Relaxed structures from a DFT study of a vacancy of Ga in GaP (F-43m)

They can include metastable forms and reference structures, such as a clean host or a free molecule. Learned potentials proposed many of the starting structures, and made any amorphous part.

A periodic cell (Ga127P128, charge -1, net moment 2 μB), relaxed in r2SCAN:
255
Lattice="-10.9039 10.9039 10.9039 10.9039 -10.9039 10.9039 10.9039 10.9039 -10.9039" pbc="T T T"
P 9.553 12.246 -9.548
Ga 8.183 10.897 -8.18
P 9.552 9.533 -6.826
P 6.817 12.264 -6.816
Ga 8.183 8.175 -5.457
Ga 10.905 10.898 -5.457
Ga 5.449 10.911 -5.446
Ga 8.173 13.631 -5.448
Ga 5.441 16.361 -5.441
P 17.719 4.086 -4.087
P 4.089 6.813 -4.088
P 9.542 6.811 -4.091
P 6.817 9.542 -4.091
P 12.267 9.538 -4.089
P 4.089 12.278 -4.082
P 9.54 12.265 -4.091
Ga 2.727 5.446 -2.725
Ga 8.176 5.449 -2.728
Ga 13.631 5.453 -2.73
Ga 5.451 8.179 -2.726
Ga 10.901 8.179 -2.727
Ga 2.724 10.914 -2.722
Ga 8.171 10.911 -2.723
Ga 5.432 13.66 -2.707
Ga 2.659 16.43 -2.658
P 12.267 1.362 -1.364
P 4.087 4.08 -1.362
P 9.536 4.082 -1.363
P 14.993 4.088 -1.364
P 1.365 6.812 -1.361
P 6.813 6.813 -1.364
P 12.264 6.813 -1.364
P 4.089 9.544 -1.363
P 9.536 9.543 -1.363
P 1.365 12.278 -1.361
P 6.807 12.278 -1.364
P 4.077 15.033 -1.354
P 1.457 17.878 -1.272
Ga 0.072 16.432 -0.066
Ga 16.357 -0.003 0.001
Ga 2.725 2.708 0
Ga 8.171 2.714 0.001
Ga 13.63 2.726 0
Ga 19.088 2.713 -0.001
Ga 0.001 5.446 0.001
Ga 5.45 5.446 -0.002
Ga 10.901 5.449 0
Ga 2.725 8.179 0
Ga 8.175 8.178 0.001
Ga 0.004 10.913 -0.002
Ga 5.448 10.913 0.002
Ga 10.899 10.906 0.002
Ga 2.725 13.66 0
Ga 0.021 21.762 -0.014
P 1.385 20.42 1.346
P 6.812 -1.379 1.382
P 12.266 -1.364 1.364
P 4.091 1.354 1.366
P 9.54 1.358 1.364
P 14.992 1.362 1.363
P 1.364 4.08 1.362
P 6.813 4.084 1.362
P 12.266 4.088 1.363
P 17.723 4.082 1.363
P -1.362 6.813 1.363
P 4.086 6.812 1.36
P 9.539 6.814 1.362
P 1.362 9.544 1.363
P 6.811 9.543 1.361
P 12.265 9.54 1.363
P -1.356 12.278 1.363
P 4.086 12.278 1.36
P 1.372 15.033 1.352
Ga 16.357 -2.725 2.728
Ga 2.739 -0.042 2.709
Ga 8.173 -0.011 2.724
Ga 13.628 0.001 2.729
Ga 0.003 2.71 2.722
Ga 5.451 2.717 2.725
Ga 10.902 2.723 2.726
Ga 16.355 2.725 2.729
Ga -2.726 5.448 2.727
Ga 2.724 5.446 2.724
Ga 8.176 5.448 2.725
Ga 13.628 5.453 2.729
Ga 0 8.179 2.726
Ga 5.447 8.178 2.722
Ga 10.904 8.175 2.729
Ga -2.72 10.911 2.723
Ga 2.728 10.913 2.722
Ga 8.175 10.905 2.726
Ga 5.451 13.645 2.726
Ga 0.019 13.659 2.707
Ga -2.715 16.361 2.715
Ga 2.787 16.43 2.657
Ga 0.025 19.067 2.7
P 6.826 -4.091 4.101
P 12.267 -4.09 4.091
P 4.108 -1.378 4.088
P 9.543 -1.364 4.093
P 14.993 -1.361 4.092
P 1.369 1.345 4.08
P 6.815 1.358 4.09
P 12.268 1.367 4.094
P -1.361 4.08 4.086
P 4.088 4.084 4.088
P 9.539 4.086 4.086
P 14.992 4.089 4.091
P -4.091 6.811 4.09
P 1.362 6.813 4.088
P 6.807 6.813 4.081
P 12.266 6.813 4.092
P -1.366 9.542 4.091
P 4.087 9.543 4.085
P 9.536 9.54 4.086
P -4.089 12.265 4.091
P 1.362 12.278 4.082
P 6.812 12.27 4.086
P -1.36 14.996 4.086
P 4.084 15.012 4.073
P -4.087 17.715 4.087
P 1.375 17.711 4.08
Ga 2.725 -2.726 5.441
Ga 5.45 -0.01 5.449
Ga 2.727 2.715 5.447
Ga 2.726 8.178 5.449
Ga 8.173 8.172 5.447
Ga 0.002 10.911 5.446
Ga 5.452 10.905 5.45
Ga -2.722 13.631 5.448
Ga 2.732 13.644 5.438
Ga 0.01 16.361 5.442
Ga 8.181 -2.732 5.456
Ga 13.629 -2.725 5.454
Ga 10.903 0.001 5.453
Ga 8.176 2.722 5.451
Ga 13.623 2.739 5.465
Ga -0.002 5.448 5.451
Ga 5.451 5.448 5.45
Ga 10.9 5.447 5.458
Ga -2.731 8.175 5.456
Ga -5.454 10.898 5.455
Ga 10.906 10.893 5.456
Ga 8.179 13.626 5.453
Ga -5.451 16.353 5.452
P 4.089 -4.09 6.811
P 9.547 -4.091 6.821
P 6.819 -1.364 6.818
P 12.269 -1.361 6.818
P 4.09 1.359 6.816
P 9.543 1.365 6.817
P -4.093 4.092 6.818
P 1.362 4.083 6.811
P 6.813 4.087 6.814
P 12.271 4.107 6.828
P -1.366 6.811 6.816
P 4.088 6.814 6.813
P 9.528 6.813 6.801
P 14.978 6.807 6.825
P -4.1 9.534 6.824
P 1.362 9.543 6.811
P 6.812 9.54 6.811
P 12.248 9.524 6.817
P -6.822 12.249 6.823
P -1.366 12.265 6.815
P 4.087 12.271 6.809
P 9.54 12.262 6.814
P -4.092 14.985 6.817
P 1.363 14.993 6.813
Ga 8.179 -5.456 8.178
Ga 5.451 -2.729 8.174
Ga 10.907 -2.726 8.181
Ga 2.724 -0.002 8.177
Ga 8.18 0.001 8.178
Ga -0.004 2.725 8.179
Ga 5.452 2.724 8.177
Ga 10.904 2.741 8.177
Ga 2.726 5.449 8.175
Ga 8.185 5.448 8.174
Ga -2.738 5.457 8.188
Ga 10.932 8.102 8.204
Ga -5.478 8.164 8.202
Ga -0.002 8.178 8.175
Ga 5.455 8.175 8.178
Ga -8.19 10.861 8.194
Ga -2.731 10.897 8.179
Ga 2.727 10.906 8.174
Ga 8.183 10.892 8.18
Ga -5.456 13.614 8.18
Ga 0.001 13.629 8.175
Ga 5.454 13.627 8.177
P 9.542 -6.82 9.541
P 6.816 -4.09 9.541
P 4.09 -1.364 9.541
P 9.544 -1.361 9.543
P 1.361 1.363 9.541
P 6.82 1.368 9.542
P -1.366 4.089 9.541
P 4.089 4.089 9.541
P 9.557 4.109 9.545
P 1.362 6.813 9.539
P 6.819 6.814 9.54
P -1.364 9.537 9.541
P 4.089 9.54 9.539
P 9.545 9.523 9.521
P -4.1 12.248 9.546
P 6.815 12.261 9.539
P -4.1 6.808 9.554
P -6.832 9.52 9.557
Ga 5.455 -5.456 10.903
Ga 2.725 -2.727 10.904
Ga 8.18 -2.726 10.903
Ga 5.456 0.002 10.902
Ga -2.742 2.741 10.91
Ga 2.725 2.726 10.904
Ga 8.192 2.74 10.896
Ga -0.005 5.453 10.905
Ga 5.456 5.453 10.902
Ga -2.739 8.178 10.904
Ga 2.726 8.177 10.903
Ga 8.19 8.178 10.903
Ga -5.47 10.861 10.917
Ga -0.002 10.901 10.902
Ga -5.525 5.529 10.966
P -6.908 6.976 12.179
P 4.091 -4.091 12.267
P 6.818 -1.361 12.266
P -1.37 1.369 12.265
P 4.089 1.362 12.266
P -4.107 4.11 12.261
P 1.362 4.088 12.267
P 6.817 4.089 12.266
P -1.367 6.814 12.267
P 4.089 6.813 12.269
P 9.552 6.807 12.253
P 6.815 9.537 12.266
Ga 5.454 -2.725 13.63
Ga 2.727 -0.002 13.63
Ga -0.001 2.724 13.631
Ga 5.455 2.726 13.628
Ga -2.734 5.448 13.633
Ga 2.725 5.449 13.632
Ga -5.481 8.107 13.604
Ga -0.004 8.175 13.63
P 4.088 -1.367 14.992
P 1.361 1.358 14.992
P -1.362 4.086 14.993
P 4.089 4.083 14.996
Ga -5.449 5.448 16.348
Ga 2.725 -2.726 16.367
Ga 2.724 2.715 16.36
Ga 0 5.448 16.357
P 1.363 4.084 17.72
Ga 0.001 2.716 19.083
P 1.361 1.352 20.441

A periodic cell (Ga127P128, charge -2, net moment 1 μB), relaxed in HSE06:
255
Lattice="-10.9302 10.9302 10.9302 10.9302 -10.9302 10.9302 10.9302 10.9302 -10.9302" pbc="T T T"
Ga 10.934 8.21 -8.21
Ga 8.22 10.951 -8.218
P 6.831 6.833 -6.832
P 12.295 6.835 -6.836
P 9.565 9.569 -6.836
P 6.836 12.296 -6.836
Ga 5.466 5.47 -5.453
Ga 10.93 5.469 -5.468
Ga 8.201 8.204 -5.471
Ga 5.471 10.932 -5.47
P 12.296 4.1 -4.099
P 4.091 6.812 -4.079
P 9.565 6.834 -4.101
P 6.831 9.565 -4.101
P 4.099 12.294 -4.099
P 6.828 15.029 -4.096
Ga 10.923 2.736 -2.731
Ga 16.405 2.73 -2.731
Ga 5.401 2.817 -2.684
Ga 8.184 5.471 -2.738
Ga 13.664 5.466 -2.733
Ga 5.466 8.186 -2.737
Ga 10.93 8.201 -2.737
Ga 2.735 10.92 -2.731
Ga 8.198 10.931 -2.736
Ga 5.463 13.663 -2.731
Ga 2.729 16.402 -2.731
Ga 2.809 5.377 -2.645
P 6.82 1.387 -1.388
P 12.295 1.368 -1.365
P 17.771 1.368 -1.366
P 9.555 4.1 -1.368
P 15.032 4.1 -1.367
P 1.379 6.792 -1.354
P 6.831 6.834 -1.364
P 12.296 6.832 -1.367
P 4.097 9.555 -1.366
P 9.566 9.567 -1.366
P 1.365 12.293 -1.367
P 6.83 12.295 -1.365
P 4.097 15.031 -1.365
P 1.506 1.459 -1.226
P 4.006 3.958 -1.226
Ga 5.401 5.417 -0.085
Ga 10.927 0 0.003
Ga 16.404 0.003 -0.004
Ga 8.177 2.732 0
Ga 13.665 2.733 0
Ga 10.923 5.463 -0.003
Ga 2.733 8.166 0.001
Ga 8.192 8.195 -0.008
Ga 0.001 10.92 0.003
Ga 5.461 10.921 -0.004
Ga 2.732 13.661 0
Ga 0.002 16.402 -0.003
Ga 0.087 5.377 0.077
P 1.506 3.958 1.274
P 6.82 4.121 1.346
P 1.344 20.505 1.345
P 6.817 -1.352 1.356
P 12.296 -1.368 1.369
P 17.766 -1.362 1.366
P 4.12 1.345 1.388
P -1.338 1.371 1.361
P 9.56 1.368 1.364
P 15.032 1.366 1.367
P 12.295 4.097 1.365
P -1.347 6.812 1.359
P 4.094 6.803 1.361
P 9.562 6.833 1.364
P 1.367 9.555 1.365
P 6.827 9.559 1.366
P -1.367 12.294 1.366
P 4.099 12.294 1.366
P 1.367 15.031 1.365
Ga 5.461 -2.723 2.728
Ga 10.932 -2.738 2.741
Ga 16.401 -2.727 2.731
Ga 2.691 0.02 2.712
Ga 8.188 0.004 2.728
Ga 13.667 -0.002 2.735
Ga 10.927 2.73 2.733
Ga 16.404 2.736 2.729
Ga 0.048 2.817 2.669
Ga 5.445 2.773 2.712
Ga 2.647 5.417 2.669
Ga -2.721 5.47 2.734
Ga 8.185 5.461 2.72
Ga 13.662 5.464 2.731
Ga -0.005 8.186 2.734
Ga 5.445 8.175 2.712
Ga 10.926 8.197 2.732
Ga -2.738 10.932 2.738
Ga 2.729 10.921 2.729
Ga 8.192 10.924 2.731
Ga 0.001 13.663 2.731
Ga 5.467 13.659 2.735
Ga -2.732 16.399 2.732
Ga 2.735 16.399 2.733
P 6.83 -4.094 4.098
P 12.295 -4.105 4.11
P 4.088 -1.352 4.085
P 9.558 -1.366 4.098
P 15.028 -1.371 4.103
P 1.344 1.387 4.088
P 6.817 1.376 4.085
P 12.296 1.363 4.101
P -1.369 4.096 4.099
P 4.078 4.121 4.088
P 9.56 4.1 4.095
P 15.03 4.098 4.097
P -4.1 6.833 4.099
P 1.368 6.834 4.099
P 6.826 6.83 4.094
P 12.296 6.829 4.095
P -1.368 9.565 4.099
P 4.099 9.559 4.095
P 9.562 9.564 4.098
P -4.103 12.296 4.104
P 1.367 12.295 4.097
P 6.836 12.297 4.103
P -1.364 15.029 4.095
P 4.101 15.03 4.101
Ga 2.733 2.732 5.445
Ga 5.474 -5.468 5.47
Ga 10.954 -5.489 5.499
Ga 2.733 -2.726 5.459
Ga 8.206 -2.741 5.474
Ga 13.673 -2.749 5.482
Ga 0.004 0.013 5.453
Ga 5.461 0.004 5.456
Ga 10.932 -0.009 5.47
Ga -2.731 2.741 5.46
Ga 8.191 2.732 5.459
Ga 13.664 2.732 5.466
Ga -5.466 5.469 5.466
Ga -0.006 5.471 5.452
Ga 5.452 5.461 5.453
Ga 10.926 5.465 5.462
Ga -2.739 8.204 5.469
Ga 2.724 8.195 5.46
Ga 8.191 8.194 5.459
Ga 13.654 8.203 5.467
Ga -0.004 10.931 5.466
Ga 5.463 10.924 5.46
Ga 10.925 10.929 5.477
Ga -5.486 10.951 5.488
Ga -2.738 13.671 5.467
Ga 2.733 13.661 5.466
P 6.842 -6.83 6.837
P 4.101 -4.096 6.829
P 9.571 -4.106 6.839
P 1.365 -1.362 6.828
P 6.83 -1.366 6.826
P 12.295 -1.377 6.837
P -1.369 1.368 6.83
P 4.097 1.368 6.828
P 9.561 1.364 6.829
P 1.365 4.1 6.823
P 6.827 4.1 6.828
P 12.295 4.099 6.831
P -1.369 6.834 6.833
P 4.096 6.833 6.83
P 9.561 6.83 6.829
P -4.104 9.569 6.833
P 1.366 9.567 6.834
P 6.83 9.564 6.83
P -1.368 12.299 6.829
P 4.101 12.296 6.831
P -4.099 15.027 6.829
P 12.309 -6.844 6.871
P -6.837 12.301 6.86
Ga 8.231 -5.489 8.222
Ga 10.954 -2.766 8.222
Ga 5.474 -2.738 8.2
Ga 2.735 0 8.194
Ga 8.202 -0.009 8.2
Ga 0.002 2.736 8.191
Ga 5.465 2.73 8.194
Ga 10.929 2.731 8.197
Ga -2.736 5.469 8.198
Ga 2.729 5.463 8.191
Ga 8.194 5.465 8.194
Ga -5.478 8.21 8.202
Ga -0.004 8.201 8.198
Ga 5.464 8.197 8.194
Ga 10.924 8.211 8.192
Ga -2.745 10.943 8.202
Ga 2.732 10.932 8.199
Ga 8.209 10.929 8.193
Ga 11.018 -8.275 8.285
P -6.853 9.575 9.542
P 9.603 -6.844 9.577
P 6.842 -4.105 9.563
P 4.101 -1.368 9.563
P 9.57 -1.377 9.563
P 1.367 1.368 9.562
P 6.833 1.363 9.563
P -1.367 4.1 9.564
P 4.097 4.097 9.562
P 9.563 4.099 9.563
P -4.103 6.835 9.563
P 1.365 6.832 9.564
P 6.828 6.829 9.564
P 12.295 6.84 9.563
P -1.37 9.568 9.563
P 4.1 9.565 9.565
P 9.561 9.564 9.566
Ga 8.229 -8.199 10.931
Ga 5.475 -5.467 10.933
Ga 2.733 -2.733 10.932
Ga 8.214 -2.749 10.94
Ga 0.001 0.002 10.93
Ga 5.467 -0.002 10.934
Ga -2.732 2.731 10.931
Ga 2.732 2.733 10.932
Ga 8.198 2.732 10.932
Ga -5.465 5.468 10.933
Ga -0.001 5.466 10.932
Ga 5.463 5.464 10.93
Ga -8.198 8.218 10.931
Ga -2.739 8.204 10.931
Ga 2.734 8.197 10.931
Ga 8.2 8.203 10.922
Ga -5.486 10.95 10.889
P 6.84 -6.832 12.295
P 4.101 -4.099 12.297
P 1.367 -1.365 12.298
P 6.836 -1.371 12.296
P -1.367 1.366 12.299
P 4.099 1.366 12.299
P -4.097 4.099 12.299
P 1.365 4.1 12.3
P 6.83 4.098 12.298
P -6.834 6.835 12.295
P -1.369 6.834 12.299
P 4.099 6.831 12.299
P 9.562 6.833 12.294
Ga 5.463 -2.727 13.669
Ga 2.729 0.004 13.672
Ga 0.001 2.73 13.673
Ga 5.461 2.736 13.672
Ga -2.728 5.463 13.672
Ga 2.735 5.463 13.673
P 4.099 -1.362 15.034
P 1.367 1.368 15.038
P -1.361 4.1 15.04
P 4.097 4.098 15.038
Ga -2.716 2.722 16.412
Ga 2.733 2.731 16.427
P 4.096 -4.097 17.76
P 1.368 -1.366 17.759
P -1.347 1.374 17.781
Ga 2.647 0.064 19.176
Ga 0.048 0.064 21.776

A periodic cell (Ga127P128, charge -3), relaxed in HSE06:
255
Lattice="-10.9302 10.9302 10.9302 10.9302 -10.9302 10.9302 10.9302 10.9302 -10.9302" pbc="T T T"
Ga 10.953 8.228 -8.221
Ga 8.227 10.953 -8.221
P 6.833 6.834 -6.833
P 12.297 6.84 -6.836
P 9.571 9.572 -6.839
P 6.839 12.297 -6.836
Ga 5.469 5.469 -5.451
Ga 10.933 5.474 -5.471
Ga 8.207 8.207 -5.475
Ga 5.473 10.933 -5.471
P 6.825 4.093 -4.093
P 12.294 4.1 -4.099
P 4.092 6.826 -4.093
P 9.565 6.834 -4.101
P 6.833 9.565 -4.101
P 4.099 12.295 -4.099
Ga 10.919 2.737 -2.73
Ga 5.393 2.813 -2.661
Ga 2.812 5.394 -2.661
Ga 8.183 5.469 -2.737
Ga 13.665 5.464 -2.731
Ga 5.469 8.183 -2.737
Ga 10.932 8.204 -2.741
Ga 2.736 10.919 -2.73
Ga 8.203 10.933 -2.741
Ga 5.463 13.665 -2.731
P 6.797 1.373 -1.359
P 12.292 1.368 -1.365
P 17.772 1.367 -1.365
P 9.552 4.098 -1.365
P 15.032 4.097 -1.365
P 1.372 6.797 -1.36
P 6.825 6.826 -1.36
P 12.294 6.832 -1.367
P 4.097 9.553 -1.365
P 9.565 9.566 -1.367
P 1.367 12.293 -1.365
P 6.831 12.295 -1.367
P 4.097 15.033 -1.365
P 1.366 17.772 -1.365
P 1.489 1.49 -1.242
P 3.974 3.975 -1.242
Ga 5.393 5.394 -0.081
Ga 10.919 0.002 0.005
Ga 8.16 2.732 0
Ga 13.662 2.732 0
Ga 10.919 5.462 -0.004
Ga 2.732 8.16 0
Ga 8.189 8.189 -0.012
Ga 0.002 10.919 0.005
Ga 5.462 10.919 -0.005
Ga 2.732 13.663 0
Ga 5.393 0.071 0.08
Ga 0.071 5.394 0.08
P 3.974 1.49 1.242
P 1.489 3.975 1.242
P 6.825 -1.361 1.36
P 12.294 -1.367 1.367
P 17.769 -1.362 1.365
P 1.372 -1.333 1.36
P -1.333 1.373 1.36
P 9.552 1.367 1.366
P 15.032 1.368 1.365
P 6.797 4.092 1.36
P 12.292 4.097 1.365
P -1.361 6.825 1.36
P 4.091 6.797 1.36
P 9.555 6.826 1.365
P 1.366 9.553 1.366
P 6.826 9.555 1.365
P -1.367 12.295 1.367
P 4.097 12.293 1.365
P 1.367 15.033 1.365
P -1.362 17.77 1.365
Ga 5.469 -2.718 2.737
Ga 10.933 -2.739 2.741
Ga 16.403 -2.727 2.73
Ga 8.182 -0.005 2.737
Ga 13.665 0.001 2.732
Ga 2.812 0.071 2.661
Ga 5.393 2.652 2.661
Ga 10.919 2.728 2.73
Ga 16.405 2.737 2.73
Ga 0.071 2.813 2.661
Ga 2.651 5.393 2.661
Ga 8.167 5.442 2.71
Ga -2.719 5.469 2.737
Ga 13.659 5.464 2.731
Ga -0.005 8.183 2.737
Ga 5.441 8.167 2.71
Ga 10.921 8.191 2.73
Ga -2.739 10.933 2.741
Ga 2.727 10.919 2.73
Ga 8.191 10.921 2.73
Ga 0 13.665 2.732
Ga 5.463 13.66 2.732
Ga -2.727 16.404 2.73
Ga 2.736 16.406 2.73
P 6.833 -4.1 4.102
P 12.297 -4.104 4.107
P 4.092 -1.361 4.093
P 9.565 -1.369 4.102
P 15.03 -1.364 4.097
P 1.372 1.373 4.065
P 6.825 1.372 4.093
P 12.294 1.365 4.099
P -1.361 4.093 4.093
P 4.091 4.092 4.065
P 9.555 4.098 4.094
P 15.03 4.1 4.099
P -4.101 6.834 4.102
P 1.372 6.825 4.093
P 6.823 6.823 4.091
P 12.295 6.829 4.097
P -1.37 9.565 4.102
P 4.097 9.555 4.094
P 9.56 9.561 4.098
P -4.104 12.298 4.107
P 1.364 12.295 4.099
P 6.829 12.295 4.097
P -1.365 15.03 4.097
P 4.099 15.031 4.099
Ga 0.022 0.023 5.435
Ga 2.732 2.732 5.428
Ga 5.441 5.442 5.435
Ga 5.473 -5.468 5.471
Ga 10.953 -5.488 5.495
Ga 2.744 -2.725 5.457
Ga 8.207 -2.743 5.475
Ga 13.674 -2.741 5.473
Ga 5.469 -0.005 5.451
Ga 10.933 -0.009 5.471
Ga -2.725 2.744 5.457
Ga 8.189 2.721 5.457
Ga 13.662 2.732 5.465
Ga -5.469 5.473 5.471
Ga -0.005 5.469 5.451
Ga 10.921 5.462 5.459
Ga -2.743 8.207 5.475
Ga 2.72 8.189 5.457
Ga 8.187 8.188 5.455
Ga 13.65 8.206 5.473
Ga -0.009 10.933 5.471
Ga 5.461 10.922 5.459
Ga 10.925 10.926 5.48
Ga -5.489 10.953 5.495
Ga -2.741 13.675 5.473
Ga 2.732 13.663 5.465
Ga 8.205 13.651 5.473
P 6.839 -6.833 6.836
P 4.099 -4.101 6.834
P 9.571 -4.107 6.839
P 1.367 -1.362 6.823
P 6.833 -1.369 6.833
P 12.297 -1.375 6.836
P -1.362 1.367 6.823
P 4.097 1.367 6.821
P 9.565 1.365 6.833
P -4.102 4.1 6.833
P 1.366 4.098 6.821
P 6.826 4.098 6.823
P 12.295 4.1 6.831
P -6.833 6.84 6.836
P -1.37 6.834 6.833
P 4.097 6.827 6.823
P 9.56 6.83 6.829
P -4.107 9.572 6.839
P 1.364 9.566 6.834
P 6.829 9.561 6.829
P -1.375 12.297 6.836
P 4.1 12.295 6.831
P 12.302 -6.838 6.865
P -6.839 12.303 6.865
Ga 8.227 -5.488 8.221
Ga 10.952 -2.763 8.221
Ga 5.473 -2.739 8.201
Ga 2.736 0.002 8.187
Ga 8.203 -0.009 8.201
Ga 0.002 2.737 8.187
Ga 5.462 2.728 8.187
Ga 10.931 2.73 8.199
Ga -2.739 5.474 8.201
Ga 2.727 5.462 8.187
Ga 8.191 5.462 8.189
Ga 13.657 5.476 8.2
Ga -5.489 8.228 8.221
Ga -0.009 8.204 8.201
Ga 5.461 8.191 8.189
Ga 10.925 8.212 8.194
Ga 2.729 10.931 8.199
Ga 8.211 10.926 8.193
Ga -2.763 10.953 8.221
Ga 5.475 13.658 8.2
P 9.597 -6.838 9.571
P 6.839 -4.104 9.565
P 4.099 -1.367 9.562
P 9.568 -1.375 9.565
P 1.367 1.368 9.56
P 6.831 1.365 9.562
P -1.367 4.1 9.563
P 4.097 4.097 9.56
P 9.563 4.1 9.563
P -4.104 6.84 9.565
P 1.365 6.831 9.562
P 6.829 6.829 9.563
P -6.839 9.598 9.571
P -1.375 9.568 9.565
P 4.1 9.564 9.563
P 9.569 9.57 9.57
Ga 8.234 -8.198 10.93
Ga 5.475 -5.468 10.935
Ga 2.732 -2.733 10.93
Ga 8.205 -2.741 10.942
Ga 0 0.001 10.928
Ga 5.463 0.001 10.933
Ga -2.733 2.732 10.93
Ga 2.732 2.732 10.93
Ga 8.197 2.732 10.93
Ga -5.468 5.476 10.935
Ga 0 5.464 10.933
Ga 5.463 5.464 10.928
Ga 10.932 5.476 10.926
Ga -8.199 8.235 10.93
Ga -2.741 8.206 10.942
Ga 2.732 8.198 10.93
Ga 8.205 8.206 10.918
Ga 5.475 10.933 10.926
P 6.842 -6.832 12.296
P 4.1 -4.099 12.298
P 1.365 -1.367 12.298
P 6.829 -1.364 12.298
P -1.367 1.365 12.298
P 4.097 1.368 12.3
P -4.099 4.1 12.298
P 1.367 4.097 12.3
P 6.831 4.1 12.298
P -6.833 6.842 12.296
P -1.365 6.829 12.298
P 4.099 6.831 12.298
Ga 5.461 -2.727 13.671
Ga 2.727 0.002 13.674
Ga 0.002 2.728 13.674
Ga 5.462 2.737 13.674
Ga -2.727 5.462 13.672
Ga 2.737 5.462 13.674
P 4.097 -1.362 15.038
P 1.366 1.367 15.04
P -1.362 4.098 15.038
P 4.097 4.098 15.04
Ga 2.732 2.732 16.433
P 1.372 -1.361 17.767
P -1.361 1.372 17.768
Ga 2.651 0.071 19.199
Ga 0.071 2.652 19.199
Ga 0.071 0.071 21.78
